Relaxed structures from a DFT study of H on N's site at the threading mixed (a+c) dislocation in GaN (P63mc)

They can include metastable forms and reference structures, such as a clean host or a free molecule. Learned potentials proposed many of the starting structures, and made any amorphous part.

The defect in the dipole's cell (Ga336HN335), relaxed in r2SCAN:
672
Lattice="19.2073 -19.3712 2.4399 18.9034 19.3712 -3.2153 0 0 10.3674" pbc="T T T"
N 16.968 11.975 -1.87
N 21.727 9.211 -1.767
N 20.179 11.978 -1.755
N 23.345 11.992 -1.785
N 15.492 14.813 -1.821
N 18.731 14.761 -1.662
Ga 13.684 10.145 -1.555
N 21.921 14.761 -1.634
Ga 28.052 7.496 -1.449
Ga 26.459 10.176 -1.351
N 20.619 17.535 -1.434
N 17.446 17.567 -1.449
Ga 16.905 10.102 -1.277
Ga 15.35 12.922 -1.326
Ga 24.936 7.423 -1.175
Ga 23.313 10.157 -1.167
Ga 24.941 12.921 -1.176
Ga 26.628 4.705 -1.085
Ga 18.563 7.343 -1.137
Ga 21.778 7.385 -1.075
Ga 20.127 10.128 -1.144
Ga 18.58 12.892 -1.13
Ga 21.78 12.905 -1.085
Ga 17.155 15.693 -1.01
Ga 20.354 4.611 -0.906
Ga 23.533 4.645 -0.923
Ga 20.357 15.67 -0.94
Ga 28.612 2.035 -0.787
Ga 25.46 1.902 -0.676
Ga 19.07 18.451 -0.72
Ga 35.222 1.002 -0.645
Ga 19.148 1.826 -0.618
Ga 22.308 1.865 -0.624
Ga 30.381 -0.562 -0.513
Ga 31.88 1.844 -0.449
N 32.59 4.955 -0.444
Ga 21.067 -0.923 -0.293
Ga 24.227 -0.894 -0.323
Ga 27.372 -0.823 -0.345
N 7.064 4.635 -0.281
Ga 34.113 3.845 -0.158
Ga 12.845 0.542 -0.123
N 10.343 4.569 -0.112
N 8.855 7.386 -0.065
Ga 26.222 -3.642 0.012
Ga 9.871 0.843 0.032
Ga 3.537 0.92 0.047
Ga 6.713 0.913 0.038
N 31.335 -4.418 0.132
N 10.524 10.19 0.095
Ga 29.496 -3.563 0.213
N 12.118 7.31 0.218
Ga 16.8 -3.783 0.319
Ga 5.425 3.692 0.261
Ga 8.64 3.661 0.331
N 13.713 4.4 0.403
N 29.544 4.912 0.437
N 13.727 10.159 0.418
Ga 31.163 3.889 0.536
Ga 7.201 6.463 0.452
N 28.002 7.504 0.486
Ga 11.919 3.571 0.557
Ga 10.423 6.405 0.639
N 15.335 7.269 0.591
N 26.41 10.199 0.593
N 15.382 12.942 0.64
Ga 31.281 -6.319 0.726
N 12.205 -4.747 0.731
N 16.927 10.106 0.688
Ga 15.406 -6.56 0.837
N 18.58 7.322 0.826
N 24.916 7.419 0.77
N 20.126 10.129 0.813
N 23.29 10.166 0.783
N 18.578 12.91 0.83
N 24.894 12.953 0.772
N 10.645 -7.409 0.895
N 17.141 4.5 0.931
N 26.619 4.691 0.85
N 21.779 7.372 0.88
Ga 12.083 9.191 0.863
N 21.754 12.927 0.868
N 33.499 -1.7 1.007
N 23.544 4.622 1.028
Ga 13.675 6.278 1.016
Ga 29.646 6.683 1.006
N 17.134 15.722 0.951
N 20.322 15.702 1.017
Ga 13.855 -9.229 1.079
N 20.38 4.579 1.054
Ga 28.025 9.308 1.097
Ga 13.701 12.033 1.068
N 7.555 -7.38 1.247
Ga 13.848 -4.035 1.187
Ga 33.132 -3.573 1.23
N 28.652 2.024 1.155
Ga 15.284 9.159 1.187
N 19.026 18.49 1.236
Ga 12.28 -6.557 1.342
N 9.222 -4.651 1.272
N 35.334 1.029 1.311
N 19.176 1.781 1.34
N 22.341 1.835 1.332
N 25.499 1.876 1.277
Ga 16.944 11.964 1.345
N 30.297 -0.563 1.409
N 32.264 1.228 1.391
N 16.016 1.635 1.357
Ga 16.963 6.394 1.406
Ga 26.53 6.54 1.35
Ga 18.523 9.19 1.405
Ga 24.891 9.253 1.361
Ga 23.344 11.994 1.449
Ga 15.464 14.773 1.379
Ga 10.7 -9.203 1.522
N 6.157 -4.604 1.5
Ga 28.234 3.855 1.474
Ga 23.392 6.48 1.536
Ga 21.729 9.224 1.464
Ga 20.163 11.973 1.471
N 11.197 -1.972 1.567
N 24.249 -0.927 1.632
N 27.372 -0.858 1.601
Ga 15.619 3.506 1.595
Ga 20.207 6.448 1.555
Ga 18.702 14.742 1.559
Ga 21.9 14.748 1.595
N 8.049 -1.842 1.686
N 14.766 -1.357 1.707
N 17.912 -1.051 1.725
N 21.091 -0.961 1.664
Ga 35.135 -0.852 1.733
Ga 18.825 3.652 1.75
Ga 25.158 3.735 1.703
Ga 9.164 -6.486 1.791
N 4.885 -1.83 1.759
N 12.831 0.573 1.807
Ga 22.015 3.698 1.778
N 34.118 3.873 1.776
Ga 17.414 17.534 1.776
Ga 20.587 17.514 1.793
Ga 10.827 -3.809 1.854
N 23.041 -3.712 1.942
Ga 32.116 -0.615 1.86
N 19.885 -3.74 2.021
N 26.246 -3.681 1.974
N 3.572 0.943 2.003
N 6.741 0.942 1.993
N 9.887 0.887 1.984
Ga 23.976 0.947 2.05
Ga 27.166 1.027 1.976
Ga 30.386 1.515 2.021
N 23.05 -14.729 2.12
Ga 7.761 -3.699 2.138
Ga 17.676 0.834 2.108
Ga 20.814 0.912 2.082
Ga 33.833 2.017 2.108
N 19.877 -14.721 2.184
N 24.819 -11.975 2.249
N 21.631 -6.483 2.186
N 24.821 -6.465 2.166
N 29.511 -3.587 2.162
N 5.453 3.718 2.219
N 21.622 -11.98 2.265
N 23.27 -9.227 2.257
N 26.486 -9.209 2.316
N 28.06 -6.418 2.314
N 16.779 -3.866 2.256
Ga 4.625 -3.689 2.255
Ga 29.044 -1.689 2.31
Ga 14.652 0.583 2.253
N 8.673 3.698 2.294
N 16.772 -14.631 2.372
N 18.474 -11.951 2.424
N 20.099 -9.236 2.356
N 18.486 -6.517 2.372
Ga 19.563 -1.877 2.441
Ga 22.723 -1.841 2.383
Ga 25.885 -1.798 2.371
Ga 12.878 -1.397 2.411
Ga 9.697 -0.997 2.388
N 7.225 6.483 2.412
Ga 19.554 -18.446 2.515
Ga 16.397 -2.021 2.535
Ga 3.333 -0.923 2.486
Ga 6.508 -0.927 2.452
N 11.953 3.594 2.515
N 31.055 3.731 2.499
N 16.954 -9.217 2.617
N 10.46 6.424 2.605
Ga 21.45 -15.686 2.718
N 15.353 -11.863 2.743
N 31.346 -6.321 2.7
Ga 21.499 -4.619 2.688
Ga 24.674 -4.589 2.659
Ga 11.556 1.699 2.716
Ga 2.018 1.845 2.727
Ga 5.192 1.849 2.709
Ga 8.371 1.817 2.725
Ga 18.303 -15.674 2.828
Ga 23.211 -12.912 2.849
Ga 23.241 -7.373 2.84
N 15.348 -6.53 2.775
Ga 27.929 -4.512 2.777
Ga 32.629 4.691 2.807
N 12.119 9.184 2.836
Ga 20.05 -12.917 2.934
Ga 21.695 -10.153 2.934
Ga 24.871 -10.132 2.908
Ga 20.094 -7.401 2.949
Ga 26.444 -7.338 2.894
Ga 18.397 -4.666 2.86
Ga 7.085 4.61 2.94
N 29.572 6.537 2.931
Ga 28.082 -10.124 3.033
N 13.795 -9.196 3.018
N 13.728 -3.756 3.007
N 13.739 6.29 2.995
N 27.981 9.248 3.037
N 13.724 12.044 3.041
Ga 18.555 -10.147 3.114
Ga 29.678 -7.291 3.133
Ga 10.351 4.526 3.1
Ga 16.928 -12.858 3.165
N 12.197 -11.826 3.228
Ga 16.979 -7.408 3.238
N 33.119 -3.561 3.189
Ga 8.844 7.371 3.152
N 15.316 9.157 3.159
N 12.215 -6.5 3.281
Ga 15.322 -4.695 3.332
Ga 31.367 -4.455 3.347
N 26.473 6.492 3.295
N 24.865 9.233 3.308
Ga 10.489 10.179 3.307
N 16.972 11.97 3.311
N 15.511 14.794 3.345
N 28.146 3.768 3.416
N 16.991 6.374 3.372
Ga 12.079 7.286 3.428
N 18.54 9.183 3.367
N 21.724 9.213 3.417
N 20.177 11.981 3.428
N 23.342 11.995 3.399
Ga 15.429 -10.092 3.45
N 10.634 -9.169 3.461
N 15.548 3.521 3.53
N 20.199 6.424 3.512
N 23.36 6.449 3.487
N 18.728 14.767 3.522
N 21.919 14.764 3.55
Ga 13.837 -12.729 3.598
Ga 13.759 4.413 3.642
Ga 29.795 4.709 3.583
Ga 13.683 10.145 3.628
Ga 13.847 -7.407 3.678
N 9.1 -6.444 3.733
N 35.091 -0.82 3.688
N 18.783 3.623 3.708
N 21.968 3.658 3.732
N 25.099 3.687 3.652
Ga 28.068 7.453 3.73
N 17.417 17.581 3.739
N 10.731 -3.724 3.789
N 32.088 -0.571 3.826
Ga 15.303 7.278 3.801
Ga 26.462 10.168 3.834
N 20.607 17.54 3.751
Ga 12.275 -10.05 3.889
N 27.07 0.964 3.935
N 30.225 1.298 3.927
Ga 16.907 10.099 3.907
Ga 15.356 12.91 3.859
Ga 12.352 -4.702 3.977
N 20.758 0.864 4.035
N 23.906 0.894 4.004
Ga 18.563 7.342 4.046
Ga 24.935 7.425 4.007
Ga 20.126 10.129 4.039
Ga 23.311 10.159 4.016
Ga 24.941 12.92 4.008
Ga 10.71 -7.383 4.143
N 7.693 -3.65 4.084
N 17.626 0.794 4.057
N 33.816 2.107 4.065
Ga 17.095 4.552 4.145
Ga 26.649 4.721 4.097
Ga 21.775 7.387 4.109
Ga 18.58 12.894 4.053
Ga 21.779 12.908 4.098
N 4.574 -3.65 4.207
Ga 33.456 -1.757 4.187
N 14.615 0.556 4.186
Ga 17.154 15.697 4.178
Ga 20.355 15.674 4.245
N 22.669 -1.892 4.337
N 25.83 -1.857 4.327
N 28.951 -1.797 4.272
N 12.822 -1.319 4.347
N 9.637 -0.945 4.348
Ga 20.353 4.612 4.278
Ga 23.532 4.648 4.26
N 19.51 -1.931 4.395
N 3.282 -0.883 4.441
N 6.45 -0.881 4.407
Ga 28.568 2.074 4.387
N 19.604 -18.42 4.472
Ga 7.577 -7.371 4.491
Ga 9.25 -4.673 4.517
N 16.392 -2.101 4.486
Ga 35.285 0.976 4.546
Ga 32.13 1.314 4.477
Ga 25.459 1.907 4.492
Ga 19.055 18.454 4.467
N 21.446 -4.661 4.64
N 24.642 -4.626 4.619
Ga 30.314 -0.562 4.585
Ga 15.99 1.714 4.579
Ga 19.148 1.825 4.565
Ga 22.307 1.866 4.558
N 21.475 -15.662 4.672
Ga 6.148 -4.615 4.736
N 27.911 -4.571 4.745
N 11.492 1.783 4.674
N 1.968 1.884 4.683
N 5.147 1.888 4.665
N 8.331 1.865 4.682
N 18.323 -15.642 4.778
N 23.223 -12.894 4.803
N 23.219 -7.39 4.795
N 18.317 -4.727 4.805
Ga 11.143 -2.059 4.802
Ga 27.361 -0.82 4.829
N 32.589 4.823 4.774
N 20.047 -12.9 4.884
N 21.68 -10.151 4.885
N 24.877 -10.129 4.865
N 20.047 -7.422 4.896
N 26.446 -7.355 4.857
Ga 8.016 -1.875 4.913
Ga 14.734 -1.276 4.945
Ga 17.889 -0.99 4.948
Ga 21.065 -0.924 4.891
Ga 24.224 -0.893 4.861
N 7.066 4.636 4.902
N 28.107 -10.124 4.999
Ga 4.854 -1.85 4.988
Ga 34.177 3.817 5.022
N 16.904 -12.848 5.106
N 18.517 -10.15 5.059
N 29.715 -7.307 5.107
Ga 12.846 0.543 5.061
N 10.344 4.569 5.071
N 8.856 7.386 5.119
Ga 18.062 -17.507 5.23
N 16.904 -7.449 5.18
Ga 23.015 -3.68 5.169
Ga 26.214 -3.644 5.196
Ga 9.871 0.844 5.216
Ga 3.542 0.919 5.232
Ga 6.714 0.914 5.223
Ga 23.087 -14.755 5.348
N 15.202 -4.792 5.27
N 31.315 -4.423 5.294
Ga 19.868 -3.703 5.254
N 10.524 10.191 5.279
Ga 19.933 -14.755 5.417
N 15.361 -10.132 5.39
Ga 21.628 -6.459 5.419
Ga 24.802 -6.438 5.392
Ga 29.472 -3.571 5.394
Ga 5.427 3.693 5.445
N 12.118 7.31 5.402
N 13.763 -12.814 5.532
Ga 21.652 -11.991 5.498
Ga 24.83 -11.983 5.475
Ga 23.274 -9.218 5.487
Ga 26.471 -9.202 5.538
Ga 28.022 -6.395 5.533
Ga 16.797 -3.787 5.504
Ga 8.641 3.662 5.515
Ga 16.832 -14.699 5.596
Ga 20.121 -9.232 5.593
N 13.768 -7.454 5.617
Ga 18.502 -6.496 5.615
N 13.713 4.399 5.586
N 29.751 4.669 5.602
Ga 7.201 6.463 5.635
N 13.729 10.154 5.601
Ga 18.521 -11.978 5.662
Ga 11.92 3.571 5.741
N 28.046 7.429 5.67
N 12.207 -10.11 5.827
Ga 10.423 6.405 5.822
N 15.337 7.267 5.775
N 26.432 10.171 5.778
N 15.394 12.927 5.826
Ga 16.991 -9.247 5.861
Ga 31.275 -6.316 5.903
N 12.202 -4.753 5.915
Ga 31.397 3.793 5.876
N 16.931 10.1 5.872
Ga 15.404 -11.952 5.986
Ga 15.403 -6.566 6.022
N 26.664 4.674 6.044
N 18.583 7.319 6.01
N 24.932 7.407 5.956
Ga 12.083 9.189 6.047
N 20.13 10.127 5.997
N 23.298 10.161 5.967
N 18.582 12.909 6.014
N 24.903 12.943 5.956
N 10.644 -7.418 6.081
N 33.477 -1.737 6.146
N 17.142 4.499 6.115
Ga 29.686 6.533 6.084
N 21.785 7.37 6.064
N 21.759 12.925 6.052
N 17.141 15.721 6.138
N 20.384 4.578 6.238
N 23.556 4.62 6.212
Ga 13.675 6.278 6.2
N 20.326 15.703 6.201
Ga 13.852 -9.244 6.264
N 28.606 1.963 6.341
N 31.922 1.972 6.338
Ga 28.049 9.257 6.263
Ga 13.71 12.023 6.251
N 7.553 -7.382 6.434
Ga 13.846 -4.042 6.373
Ga 33.144 -3.646 6.387
Ga 15.287 9.156 6.371
N 19.028 18.493 6.419
Ga 12.296 -11.904 6.475
Ga 12.278 -6.564 6.527
N 9.221 -4.654 6.457
N 30.327 -0.61 6.51
N 35.215 1.045 6.516
N 16.015 1.634 6.54
N 19.175 1.781 6.524
N 22.337 1.834 6.514
N 25.485 1.87 6.452
Ga 26.546 6.522 6.535
Ga 24.9 9.244 6.543
Ga 16.951 11.957 6.531
Ga 28.28 3.811 6.621
Ga 16.965 6.393 6.59
Ga 18.526 9.187 6.59
Ga 21.733 9.222 6.647
Ga 23.348 11.99 6.632
Ga 15.479 14.761 6.573
Ga 10.7 -9.22 6.705
N 6.155 -4.603 6.684
Ga 20.21 6.446 6.739
Ga 23.399 6.478 6.718
Ga 20.166 11.972 6.654
Ga 18.708 14.741 6.744
N 11.195 -1.974 6.751
N 21.091 -0.962 6.848
N 24.251 -0.926 6.816
N 27.378 -0.859 6.785
Ga 15.62 3.505 6.779
Ga 21.903 14.746 6.779
N 4.88 -1.828 6.944
N 8.047 -1.842 6.87
N 14.764 -1.359 6.891
N 17.911 -1.052 6.909
Ga 35.092 -0.854 6.927
Ga 18.828 3.652 6.933
Ga 25.172 3.73 6.874
Ga 9.164 -6.491 6.974
Ga 10.827 -3.812 7.037
N 12.83 0.573 6.991
Ga 22.021 3.698 6.96
N 34.11 3.92 6.988
Ga 17.418 17.54 6.961
Ga 20.588 17.515 6.977
N 23.039 -3.713 7.125
Ga 32.002 -1.061 7.122
Ga 30.256 1.233 7.102
N 18.007 -17.461 7.193
N 19.882 -3.742 7.205
N 26.24 -3.684 7.157
N 3.558 0.945 7.188
N 6.736 0.943 7.178
N 9.885 0.886 7.168
Ga 23.965 0.947 7.234
Ga 27.118 1.018 7.177
N 23.054 -14.728 7.304
N 24.821 -6.466 7.35
Ga 7.76 -3.701 7.322
N 29.482 -3.556 7.324
Ga 17.675 0.833 7.292
Ga 20.811 0.912 7.266
Ga 33.702 2.073 7.311
N 19.888 -14.719 7.367
N 21.625 -11.979 7.449
N 24.821 -11.974 7.433
N 23.27 -9.227 7.441
N 21.63 -6.484 7.37
N 16.776 -3.87 7.441
Ga 4.624 -3.688 7.44
Ga 14.652 0.582 7.437
N 5.45 3.717 7.403
N 16.792 -14.636 7.544
N 20.098 -9.237 7.539
N 26.487 -9.207 7.5
N 28.062 -6.414 7.498
Ga 29.013 -1.696 7.537
N 8.672 3.697 7.477
N 18.477 -11.953 7.606
N 18.482 -6.522 7.557
Ga 19.563 -1.878 7.625
Ga 22.723 -1.842 7.567
Ga 25.883 -1.804 7.556
Ga 12.877 -1.397 7.594
Ga 9.696 -0.998 7.572
Ga 6.506 -0.927 7.636
N 7.224 6.483 7.596
Ga 19.572 -18.452 7.703
Ga 16.396 -2.024 7.719
Ga 3.327 -0.922 7.671
N 11.953 3.594 7.699
H 31.267 4.176 7.665
N 16.947 -9.231 7.802
Ga 24.671 -4.59 7.845
N 10.46 6.424 7.789
Ga 21.458 -15.686 7.903
N 15.349 -11.9 7.924
N 31.351 -6.329 7.884
Ga 21.498 -4.62 7.872
Ga 11.555 1.699 7.9
Ga 1.999 1.846 7.912
Ga 5.185 1.849 7.893
Ga 8.369 1.817 7.909
Ga 18.323 -15.675 8.007
Ga 23.213 -12.911 8.032
Ga 23.24 -7.374 8.024
N 15.344 -6.539 7.96
Ga 18.395 -4.67 8.043
Ga 27.93 -4.508 7.962
Ga 32.738 4.873 8.037
N 29.588 6.561 8.039
N 12.12 9.184 8.02
Ga 20.055 -12.917 8.118
Ga 21.695 -10.153 8.117
Ga 24.872 -10.131 8.091
Ga 20.093 -7.402 8.133
Ga 26.445 -7.336 8.078
Ga 7.083 4.609 8.124
Ga 28.082 -10.124 8.217
N 13.79 -9.216 8.203
N 13.727 -3.763 8.191
N 13.739 6.29 8.179
N 27.986 9.259 8.208
N 13.726 12.044 8.224
Ga 16.94 -12.866 8.347
Ga 18.555 -10.149 8.297
Ga 29.68 -7.29 8.318
N 33.157 -3.616 8.338
Ga 10.35 4.526 8.284
Ga 8.844 7.371 8.335
N 15.317 9.157 8.343
N 12.215 -11.871 8.407
Ga 16.975 -7.418 8.42
N 12.215 -6.51 8.465
Ga 15.32 -4.702 8.517
N 26.491 6.483 8.485
N 24.87 9.229 8.491
Ga 10.49 10.179 8.49
Ga 15.422 -10.115 8.628
N 10.644 -9.193 8.644
Ga 31.448 -4.492 8.575
N 28.18 3.733 8.566
N 16.992 6.374 8.556
Ga 12.079 7.287 8.612
N 18.54 9.184 8.551
Ga 13.845 -12.787 8.741
N 15.548 3.521 8.714
N 20.201 6.424 8.696
N 23.365 6.446 8.67
N 25.101 3.675 8.824
Ga 13.76 4.413 8.826
Ga 13.844 -7.422 8.86
N 9.105 -6.455 8.916
N 32.016 -0.812 8.916
N 35.093 -0.812 8.873
N 18.784 3.623 8.891
N 21.97 3.657 8.915
N 10.732 -3.729 8.972
N 30.212 1.208 9.008
Ga 29.506 4.953 8.965
Ga 15.303 7.278 8.985
Ga 12.277 -10.089 9.071
N 27.072 0.971 9.133
Ga 12.351 -4.711 9.16
N 17.626 0.795 9.241
N 20.759 0.865 9.219
N 23.908 0.895 9.19
N 33.712 2.114 9.247
Ga 10.712 -7.401 9.323
N 7.696 -3.655 9.268
Ga 17.096 4.552 9.328
N 4.578 -3.654 9.391
Ga 33.488 -1.729 9.438
N 14.615 0.557 9.37
N 22.671 -1.892 9.52
N 25.836 -1.856 9.509
N 28.973 -1.778 9.484
N 12.822 -1.32 9.53
N 9.638 -0.948 9.531
N 19.512 -1.93 9.579
N 3.284 -0.884 9.625
N 6.452 -0.883 9.591
N 19.564 -18.414 9.662
Ga 7.586 -7.389 9.671
Ga 9.252 -4.681 9.699
N 16.393 -2.099 9.669
N 21.449 -4.659 9.824
N 24.646 -4.625 9.804
Ga 15.99 1.714 9.762
N 5.145 1.887 9.848
N 21.468 -15.663 9.857
Ga 6.152 -4.622 9.919
N 27.924 -4.565 9.933
N 11.492 1.782 9.858
N 1.959 1.884 9.866
N 8.33 1.864 9.866
N 18.308 -15.641 9.959
N 23.222 -12.895 9.987
N 24.878 -10.128 10.049
N 23.221 -7.389 9.978
N 26.449 -7.353 10.041
N 18.32 -4.723 9.987
Ga 11.145 -2.063 9.984
N 20.046 -12.901 10.068
N 21.682 -10.151 10.068
N 20.05 -7.419 10.08
Ga 8.017 -1.878 10.096
Ga 14.736 -1.276 10.127
Ga 17.891 -0.988 10.131
N 18.521 -10.144 10.242
N 28.108 -10.123 10.182
Ga 4.856 -1.852 10.171
N 16.907 -12.834 10.29
N 29.719 -7.305 10.292
Ga 18.01 -17.5 10.423
N 16.909 -7.438 10.361
Ga 19.871 -3.701 10.437
Ga 23.018 -3.679 10.353
Ga 23.084 -14.756 10.533
N 15.205 -4.787 10.454
Ga 19.927 -14.757 10.603
N 15.371 -10.103 10.567
Ga 21.63 -6.458 10.603
Ga 24.805 -6.437 10.576
N 13.772 -12.719 10.677
Ga 21.652 -11.992 10.682
Ga 24.829 -11.983 10.658
Ga 23.275 -9.218 10.671
Ga 26.473 -9.201 10.721
Ga 28.026 -6.392 10.716
Ga 16.846 -14.679 10.801
Ga 18.527 -11.971 10.848
Ga 20.125 -9.229 10.777
N 13.77 -7.444 10.799
Ga 18.507 -6.49 10.797
N 12.206 -10.089 11.009
Ga 17.001 -9.231 11.044
Ga 15.426 -11.905 11.173
Ga 12.297 -11.867 11.662
N 17.978 -17.456 12.373
